Relaxed crystal structures

Na3YCl6 (Fm-3m), relaxed in r2SCAN+rVV10:
{"group": "Fm-3m", "cell": {"a": 10.447}, "sites": [["Y", "4a", 0, 0, 0], ["Na", "4b", 0.5, 0.5, 0.5], ["Na", "8c", 0.25, 0.25, 0.25], ["Cl", "24e", 0.2485, 0, 0]]}

Na3BeCl5 (Fm-3m), relaxed in r2SCAN+rVV10:
{"group": "Fm-3m", "cell": {"a": 12.227}, "sites": [["Na", "24e", 0.229, 0, 0], ["Be", "8c", 0.25, 0.25, 0.25], ["Cl", "32f", 0.1552, 0.1552, 0.1552], ["Cl", "4a", 0, 0, 0], ["Cl", "4b", 0.5, 0.5, 0.5]]}

CsNaCl2 (Fm-3m), relaxed in r2SCAN+rVV10:
{"group": "Fm-3m", "cell": {"a": 7.744}, "sites": [["Na", "4a", 0, 0, 0], ["Cs", "4b", 0.5, 0.5, 0.5], ["Cl", "8c", 0.25, 0.25, 0.25]]}

NaCl (Fm-3m), relaxed in PBE0:
{"group": "Fm-3m", "cell": {"a": 5.649}, "sites": [["Na", "4a", 0, 0, 0], ["Cl", "4b", 0.5, 0.5, 0.5]]}
